Relaxed surfaces of La3ZnO (Cmcm)

Miller indices refer to the conventional cell with roughly a = 3.8 Å, b = 13.0 Å, c = 9.8 Å. A slab's termination, or an adsorbate's site, needn't be the most stable one. Unless it was free, the lattice is the bulk crystal's, which may come from another functional.

A (010) slab (12 La, 4 O and 4 Zn atoms), relaxed in r2SCAN:
20
Lattice="3.8732 0 0 0 10.1377 0 0 0 28.4642" pbc="T T F"
O 0 5.449 8.336
La 0 7.68 8.668
La 1.937 4.448 9.053
La 1.937 0.615 9.821
Zn 1.937 7.519 11.008
Zn 0 2.609 11.056
La 0 5.457 12.577
La 0 9.502 12.575
La 1.937 2.398 13.567
O 1.937 4.989 14.077
O 1.937 10.058 14.387
La 1.937 7.467 14.898
La 0 0.388 15.887
La 0 4.433 15.889
Zn 0 7.678 17.408
Zn 1.937 2.45 17.456
La 1.937 5.684 18.644
La 1.937 9.517 19.411
La 0 2.611 19.797
O 0 0.381 20.128

A (010) slab (24 La, 8 O and 8 Zn atoms), relaxed in r2SCAN with the first 16 atoms held:
40
Lattice="7.7465 0 0 0 10.1377 0 0 0 27.5306" pbc="T T F"
Zn 0 2.534 11.716
Zn 3.873 2.534 11.716
Zn 1.937 7.603 11.732
Zn 5.81 7.603 11.732
La 0 5.585 13.299
La 3.873 5.585 13.299
La 0 9.622 13.299
La 3.873 9.622 13.299
La 1.937 2.534 14.232
La 5.81 2.534 14.232
O 1.937 0 14.93
O 5.81 0 14.93
O 1.937 5.069 14.93
O 5.81 5.069 14.93
La 1.937 7.603 15.628
La 5.81 7.603 15.628
La 3.873 3.661 7.374
La 0 3.131 7.628
O 0 1.011 8.416
O 3.873 5.225 8.799
O 0 5.16 8.889
O 3.873 9.942 9.082
La 0 7.406 9.208
La 3.873 7.637 9.267
La 1.926 0.78 9.763
La 5.82 0.78 9.763
La 1.947 4.492 10.29
La 5.799 4.492 10.29
La 0 0.498 16.625
La 3.873 0.499 16.622
La 0 4.577 16.611
La 3.873 4.57 16.603
Zn 0 7.618 18.142
Zn 3.873 7.605 18.137
Zn 1.936 2.546 18.195
Zn 5.81 2.546 18.195
La 1.931 5.62 19.518
La 5.816 5.62 19.518
La 1.94 9.619 19.514
La 5.806 9.619 19.514

A (130) slab (24 La, 8 O and 8 Zn atoms), relaxed in r2SCAN:
40
Lattice="8.6527 0 0 0 10.1377 0 0 0 25.6971" pbc="T T F"
La 8.318 5.556 8.151
La 8.318 9.65 8.151
Zn 2.064 7.603 8.279
La 5.359 7.603 8.262
O 6.013 5.16 8.616
O 6.013 10.047 8.616
La 3.59 0.49 9.021
La 3.59 4.578 9.021
La 6.454 2.534 9.055
Zn 0.93 2.534 9.243
Zn 8.563 7.603 10.433
La 3.104 7.603 11.053
La 6.042 5.612 11.214
La 6.042 9.594 11.214
O 3.464 0.046 11.442
O 3.464 5.023 11.442
La 0.939 0.456 11.666
La 0.939 4.612 11.666
La 4.061 2.534 11.944
Zn 7.247 2.534 12.004
Zn 5.707 7.603 13.693
La 0.241 7.603 13.753
La 3.364 5.525 14.031
La 3.364 9.681 14.031
O 0.838 5.114 14.255
O 0.838 10.092 14.255
La 6.913 0.544 14.483
La 6.913 4.525 14.483
La 1.198 2.534 14.644
Zn 4.392 2.534 15.264
Zn 3.372 7.603 16.454
La 6.5 7.603 16.642
La 0.712 5.559 16.676
La 0.712 9.647 16.676
O 6.941 0.091 17.081
O 6.941 4.978 17.081
Zn 2.238 2.534 17.418
La 7.596 2.534 17.436
La 4.637 0.487 17.546
La 4.637 4.581 17.546

A (150) slab (30 La, 10 O and 10 Zn atoms), relaxed in r2SCAN:
50
Lattice="10.1377 0 0 0 11.6136 0 0 0 26.3324" pbc="T T F"
La 5.724 9.112 8.079
O 4.69 11.075 8.285
Zn 7.613 6.608 8.505
La 9.514 8.944 8.453
La 2.466 10.883 8.528
Zn 2.592 8.067 9.397
La 7.727 3.711 9.508
La 4.653 5.668 9.718
La 0.521 5.744 9.824
La 5.557 0.914 9.927
O 5.202 3.298 10
O 10.097 3.277 10.116
La 9.553 0.85 10.217
Zn 7.529 9.953 10.523
La 2.465 2.894 10.586
La 7.651 6.826 11.548
Zn 2.528 11.527 11.461
La 0.568 8.995 11.725
La 4.57 8.909 11.803
O 5.058 6.44 12.034
O 0.06 6.414 12.186
Zn 7.603 1.428 12.53
La 5.633 3.894 12.491
La 9.618 3.916 12.588
La 2.576 6.029 12.699
La 7.645 10.118 13.633
La 4.55 0.617 13.745
La 0.564 0.64 13.842
Zn 2.534 3.105 13.802
O 5.129 9.733 14.146
O 10.127 9.707 14.299
La 9.639 7.238 14.53
La 5.636 7.152 14.607
La 2.582 9.321 14.784
Zn 7.596 4.62 14.872
La 7.533 1.639 15.746
Zn 2.46 6.194 15.809
La 4.485 3.683 16.115
O 5.028 1.256 16.217
O 0.133 1.236 16.332
La 0.488 3.619 16.405
La 5.59 10.403 16.508
La 9.722 10.479 16.614
La 2.658 0.822 16.824
Zn 7.661 8.08 16.936
La 7.535 5.264 17.804
Zn 2.544 9.539 17.827
La 4.446 7.202 17.879
O 9.759 5.072 18.048
La 0.655 7.035 18.253
